Relaxed structures: P63/mmc BN(0001) on F-43m BeSe(110)

15 cells of BN(0001) on 4 of BeSe(110), with [11-20] along [1-10]; the film is strained by −2.9% and −4.8% in the plane and −2.0% along its normal. The learned potential PET-MAD placed the film on the substrate, for up to three pairs of terminations. DFT then relaxed up to 6 Å on each side of the interface, with the rest of the substrate held and the rest of the film rigid, and the same atoms of each slab alone.

The interface (90 B, 40 Be, 90 N and 40 Se atoms), relaxed in r2SCAN+rVV10:
260
Lattice="-7.291 0 0 -3.6455 -10.311 0 0 0 50.4" pbc="T T F"
Se -7.289 -9.103 6.781
Se -3.643 -9.103 6.781
Se -7.289 -3.948 6.781
Se -3.643 -3.948 6.781
Be -9.112 -8.102 7.329
Be -5.466 -8.102 7.329
Be -5.466 -2.946 7.329
Be -1.821 -2.946 7.329
Be -7.288 -10.3 8.659
Be -3.643 -10.3 8.659
Se -9.112 -6.44 8.722
Se -5.467 -6.44 8.722
Be -7.288 -5.144 8.659
Be -3.643 -5.144 8.659
Se -5.467 -1.284 8.722
Se -1.821 -1.284 8.722
Se -7.29 -9.031 10.529
Se -3.645 -9.031 10.529
Se -7.29 -3.875 10.529
Se -3.645 -3.875 10.529
Be -9.112 -7.738 10.55
Be -5.467 -7.738 10.55
Be -5.467 -2.582 10.55
Be -1.821 -2.582 10.55
Se -9.114 -6.444 12.35
Se -5.468 -6.444 12.35
Be -7.291 -5.155 12.35
Be -3.646 -5.155 12.35
Se -5.468 -1.289 12.35
Se -1.823 -1.289 12.35
Be -3.646 0 12.35
Be 0 0 12.35
Se -7.291 -9.022 14.173
Se -3.646 -9.022 14.173
Be -9.114 -7.733 14.173
Be -5.468 -7.733 14.173
Se -7.291 -3.867 14.173
Se -3.646 -3.867 14.173
Be -5.468 -2.578 14.173
Be -1.823 -2.578 14.173
Se -9.114 -6.444 15.995
Se -5.468 -6.444 15.995
Be -7.291 -5.155 15.995
Be -3.646 -5.155 15.995
Se -5.468 -1.289 15.995
Se -1.823 -1.289 15.995
Be -3.646 0 15.995
Be 0 0 15.995
Se -7.291 -9.022 17.818
Se -3.646 -9.022 17.818
Be -9.114 -7.733 17.818
Be -5.468 -7.733 17.818
Se -7.291 -3.867 17.818
Se -3.646 -3.867 17.818
Be -5.468 -2.578 17.818
Be -1.823 -2.578 17.818
Be -7.289 -10.31 19.631
Se -9.112 -6.46 19.648
Be -7.289 -5.164 19.62
Be -3.644 -5.164 19.62
Se -5.467 -1.294 19.645
Se -1.822 -1.296 19.645
Be 0 0.001 19.631
Se -5.467 -6.461 19.65
Se -7.288 -3.861 21.444
Se -3.643 -3.861 21.444
Se -7.29 -9.019 21.476
Se -3.643 -9.019 21.475
Be -9.111 -7.724 21.525
Be -5.466 -7.723 21.531
Be -5.466 -2.569 21.507
Be -1.82 -2.568 21.51
Be -7.286 -5.494 22.855
Be -3.641 -5.494 22.854
Be -7.285 -0.342 22.9
Be -3.647 -0.338 22.907
Se -9.109 -6.508 23.392
Se -5.464 -6.503 23.399
Se -5.466 -1.391 23.385
Se -1.82 -1.381 23.384
N -10.194 -9.34 26.172
N -7.762 -9.341 26.166
N -5.332 -9.339 26.188
B -8.978 -8.629 26.331
B -6.546 -8.626 26.319
B -4.117 -8.624 26.317
B -6.546 -0.41 26.536
B -4.117 -0.408 26.543
B -1.686 -0.415 26.518
N -6.548 -7.264 26.727
N -4.114 -7.258 26.715
N -8.976 -7.282 26.784
N -5.331 -1.077 26.819
N -2.902 -1.093 26.771
N -0.47 -1.098 26.753
B -7.761 -6.607 27.034
B -5.331 -6.596 27
B -2.901 -6.605 27.033
B -7.762 -2.429 27.253
B -5.331 -2.421 27.282
B -2.901 -2.428 27.262
N -7.761 -5.262 27.501
N -5.332 -5.259 27.488
N -2.902 -5.263 27.516
B -6.547 -4.537 27.543
B -4.117 -4.537 27.549
N -6.547 -3.115 27.488
N -4.116 -3.115 27.494
N -1.686 -3.118 27.48
B -1.686 -4.54 27.553
N -10.17 -9.707 29.714
N -7.74 -9.707 29.714
N -5.31 -9.707 29.712
B -5.31 -0.104 29.866
B -2.879 -0.104 29.863
B -0.449 -0.104 29.862
B -10.17 -8.311 29.986
B -7.74 -8.312 29.988
B -5.31 -8.31 29.979
N -8.955 -7.626 30.205
N -6.525 -7.622 30.191
N -4.095 -7.621 30.187
N -7.74 -1.464 30.268
N -5.31 -1.463 30.275
N -2.879 -1.464 30.269
B -6.525 -2.136 30.531
B -4.094 -2.135 30.532
B -1.664 -2.136 30.528
B -8.956 -6.299 30.71
B -6.525 -6.297 30.703
B -4.095 -6.297 30.701
N -5.31 -5.62 30.946
N -7.74 -5.621 30.952
N -2.88 -5.621 30.951
B -7.74 -4.202 31.019
B -5.31 -4.201 31.019
B -2.88 -4.202 31.018
N -6.525 -3.483 30.972
N -4.095 -3.483 30.972
N -1.664 -3.484 30.97
N -8.957 -10.284 34.032
N -6.527 -10.284 34.032
N -4.096 -10.284 34.032
B -10.172 -9.604 34.033
B -7.742 -9.604 34.033
B -5.312 -9.604 34.033
N -10.172 -8.222 34.032
N -7.742 -8.222 34.032
N -5.312 -8.222 34.032
B -8.957 -7.542 34.033
B -6.527 -7.542 34.033
B -4.097 -7.542 34.033
N -8.957 -6.159 34.032
N -6.527 -6.159 34.032
N -4.096 -6.159 34.032
B -7.742 -5.48 34.033
B -5.312 -5.48 34.033
B -2.881 -5.48 34.033
N -7.742 -4.097 34.032
N -5.312 -4.097 34.032
N -2.881 -4.097 34.032
B -6.527 -3.418 34.033
B -4.097 -3.418 34.033
B -1.666 -3.418 34.033
N -6.527 -2.035 34.032
N -4.096 -2.035 34.032
N -1.666 -2.035 34.032
B -7.742 -1.355 34.033
B -5.312 -1.355 34.033
B -2.881 -1.355 34.033
B -8.96 -10.285 37.202
B -6.53 -10.285 37.202
B -4.099 -10.285 37.202
N -10.175 -9.606 37.202
N -7.745 -9.606 37.202
N -5.315 -9.606 37.202
B -10.175 -8.222 37.202
B -7.745 -8.222 37.202
B -5.315 -8.222 37.202
N -8.96 -7.543 37.202
N -6.53 -7.543 37.202
N -4.099 -7.543 37.202
B -8.96 -6.16 37.202
B -6.53 -6.16 37.202
B -4.099 -6.16 37.202
N -7.745 -5.481 37.202
N -5.315 -5.481 37.202
N -2.884 -5.481 37.202
B -7.745 -4.098 37.202
B -5.315 -4.098 37.202
B -2.884 -4.098 37.202
N -6.53 -3.419 37.202
N -4.099 -3.419 37.202
N -1.669 -3.419 37.202
B -6.53 -2.036 37.202
B -4.099 -2.036 37.202
B -1.669 -2.036 37.202
N -7.745 -1.357 37.202
N -5.315 -1.357 37.202
N -2.884 -1.357 37.202
N -8.948 -10.274 40.44
N -6.518 -10.274 40.44
N -4.088 -10.274 40.44
B -10.164 -9.595 40.44
B -7.733 -9.595 40.44
B -5.303 -9.595 40.44
N -10.164 -8.212 40.44
N -7.733 -8.212 40.44
N -5.303 -8.212 40.44
B -8.949 -7.533 40.44
B -6.518 -7.533 40.44
B -4.088 -7.533 40.44
N -8.948 -6.15 40.44
N -6.518 -6.15 40.44
N -4.088 -6.15 40.44
B -7.733 -5.47 40.44
B -5.303 -5.47 40.44
B -2.873 -5.47 40.44
N -7.733 -4.088 40.44
N -5.303 -4.088 40.44
N -2.873 -4.088 40.44
B -6.518 -3.408 40.44
B -4.088 -3.408 40.44
B -1.658 -3.408 40.44
N -6.518 -2.025 40.44
N -4.088 -2.025 40.44
N -1.657 -2.025 40.44
B -7.733 -1.346 40.44
B -5.303 -1.346 40.44
B -2.873 -1.346 40.44
B -8.955 -10.293 43.71
B -6.524 -10.293 43.71
B -4.094 -10.293 43.71
N -10.17 -9.614 43.705
N -7.74 -9.614 43.705
N -5.309 -9.614 43.705
B -10.17 -8.231 43.71
B -7.74 -8.231 43.71
B -5.309 -8.231 43.71
N -8.955 -7.552 43.705
N -6.525 -7.552 43.705
N -4.094 -7.552 43.705
B -8.955 -6.168 43.71
B -6.524 -6.168 43.71
B -4.094 -6.168 43.71
N -7.74 -5.489 43.705
N -5.309 -5.489 43.705
N -2.879 -5.489 43.705
B -7.74 -4.106 43.71
B -5.309 -4.106 43.71
B -2.879 -4.106 43.71
N -6.525 -3.427 43.705
N -4.094 -3.427 43.705
N -1.664 -3.427 43.705
B -6.524 -2.044 43.71
B -4.094 -2.044 43.71
B -1.664 -2.044 43.71
N -7.74 -1.365 43.705
N -5.309 -1.365 43.705
N -2.879 -1.365 43.705

The strained slab of P63/mmc BN(0001) alone (90 B and 90 N atoms), relaxed in r2SCAN+rVV10:
180
Lattice="-7.291 0 0 -3.6455 -10.311 0 0 0 30.72" pbc="T T F"
N -10.14 -9.236 6.628
N -7.71 -9.235 6.628
N -5.278 -9.234 6.628
B -8.925 -8.54 6.83
B -6.494 -8.54 6.83
B -4.063 -8.538 6.83
B -6.493 -0.341 6.773
B -4.062 -0.34 6.773
B -1.632 -0.339 6.773
N -5.278 -1.048 6.921
N -2.847 -1.049 6.922
N -0.418 -1.049 6.922
N -8.924 -7.197 7.302
N -6.494 -7.198 7.302
N -4.063 -7.195 7.303
B -7.71 -2.37 7.449
B -5.278 -2.37 7.449
B -2.849 -2.37 7.449
B -7.709 -6.529 7.577
B -5.279 -6.529 7.577
B -2.848 -6.528 7.577
N -6.494 -3.04 7.722
N -4.064 -3.042 7.722
N -1.634 -3.041 7.722
N -7.708 -5.168 8.002
N -5.279 -5.168 8.002
N -2.848 -5.167 8.002
B -6.493 -4.442 7.962
B -4.064 -4.444 7.963
B -1.632 -4.443 7.962
N -10.159 -9.741 10.13
N -7.729 -9.74 10.13
N -5.3 -9.741 10.13
B -5.299 -0.144 10.238
B -2.869 -0.144 10.239
B -0.439 -0.143 10.238
B -10.161 -8.362 10.474
B -7.73 -8.362 10.474
B -5.3 -8.362 10.474
N -7.73 -1.52 10.569
N -5.3 -1.522 10.569
N -2.869 -1.522 10.569
N -8.945 -7.686 10.71
N -6.515 -7.685 10.71
N -4.085 -7.686 10.71
B -6.515 -2.193 10.825
B -4.084 -2.193 10.825
B -1.653 -2.193 10.825
B -8.946 -6.349 11.183
B -6.515 -6.349 11.183
B -4.085 -6.35 11.183
N -6.515 -3.533 11.286
N -4.085 -3.533 11.286
N -1.654 -3.533 11.286
N -7.731 -5.665 11.396
N -5.3 -5.665 11.397
N -2.87 -5.665 11.397
B -7.73 -4.247 11.377
B -5.3 -4.247 11.377
B -2.869 -4.247 11.377
B -10.162 -9.712 14.393
B -7.731 -9.712 14.393
B -5.301 -9.712 14.393
N -10.161 -8.329 14.393
N -7.731 -8.329 14.393
N -5.301 -8.329 14.393
B -8.947 -7.65 14.393
B -6.516 -7.65 14.393
B -4.086 -7.65 14.393
N -8.946 -6.267 14.393
N -6.516 -6.267 14.393
N -4.086 -6.267 14.393
B -7.731 -5.587 14.393
B -5.301 -5.587 14.393
B -2.871 -5.587 14.393
N -7.731 -4.205 14.393
N -5.301 -4.205 14.393
N -2.871 -4.205 14.393
B -6.516 -3.525 14.393
B -4.086 -3.525 14.393
B -1.656 -3.525 14.393
N -6.516 -2.143 14.393
N -4.086 -2.143 14.393
N -1.655 -2.143 14.393
B -7.731 -1.463 14.393
B -5.301 -1.463 14.393
B -2.871 -1.463 14.393
N -5.301 -0.08 14.393
N -2.871 -0.08 14.393
N -0.44 -0.08 14.393
N -10.165 -9.713 17.562
N -7.734 -9.713 17.562
N -5.304 -9.713 17.562
B -10.164 -8.33 17.563
B -7.734 -8.33 17.563
B -5.304 -8.33 17.563
N -8.949 -7.651 17.562
N -6.519 -7.651 17.562
N -4.089 -7.651 17.562
B -8.949 -6.268 17.563
B -6.519 -6.268 17.563
B -4.089 -6.268 17.563
N -7.734 -5.589 17.562
N -5.304 -5.589 17.562
N -2.873 -5.589 17.562
B -7.734 -4.205 17.563
B -5.304 -4.205 17.563
B -2.873 -4.205 17.563
N -6.519 -3.527 17.562
N -4.089 -3.527 17.562
N -1.658 -3.527 17.562
B -6.519 -2.143 17.563
B -4.089 -2.143 17.563
B -1.658 -2.143 17.563
N -7.734 -1.464 17.562
N -5.304 -1.464 17.562
N -2.874 -1.464 17.562
B -5.304 -0.081 17.563
B -2.873 -0.081 17.563
B -0.443 -0.081 17.563
B -10.153 -9.702 20.8
B -7.723 -9.702 20.8
B -5.292 -9.702 20.8
N -10.153 -8.319 20.801
N -7.723 -8.319 20.801
N -5.292 -8.319 20.801
B -8.938 -7.64 20.8
B -6.508 -7.64 20.8
B -4.077 -7.64 20.8
N -8.938 -6.257 20.801
N -6.507 -6.257 20.801
N -4.077 -6.257 20.801
B -7.723 -5.578 20.8
B -5.292 -5.578 20.8
B -2.862 -5.578 20.8
N -7.723 -4.195 20.801
N -5.292 -4.195 20.801
N -2.862 -4.195 20.801
B -6.508 -3.516 20.8
B -4.077 -3.516 20.8
B -1.647 -3.516 20.8
N -6.507 -2.133 20.801
N -4.077 -2.133 20.801
N -1.647 -2.133 20.801
B -7.723 -1.453 20.8
B -5.292 -1.453 20.8
B -2.862 -1.453 20.8
N -5.292 -0.071 20.801
N -2.862 -0.071 20.801
N -0.432 -0.071 20.801
N -10.159 -9.721 24.066
N -7.729 -9.721 24.066
N -5.299 -9.721 24.066
B -10.159 -8.338 24.071
B -7.729 -8.338 24.071
B -5.299 -8.338 24.071
N -8.944 -7.659 24.066
N -6.514 -7.659 24.066
N -4.084 -7.659 24.066
B -8.944 -6.276 24.071
B -6.514 -6.276 24.071
B -4.083 -6.276 24.071
N -7.729 -5.597 24.066
N -5.299 -5.597 24.066
N -2.868 -5.597 24.066
B -7.729 -4.214 24.071
B -5.298 -4.214 24.071
B -2.868 -4.214 24.071
N -6.514 -3.535 24.066
N -4.084 -3.535 24.066
N -1.653 -3.535 24.066
B -6.514 -2.151 24.071
B -4.083 -2.151 24.071
B -1.653 -2.151 24.071
N -7.729 -1.472 24.066
N -5.299 -1.472 24.066
N -2.868 -1.472 24.066
B -5.299 -0.089 24.071
B -2.868 -0.089 24.071
B -0.438 -0.089 24.071
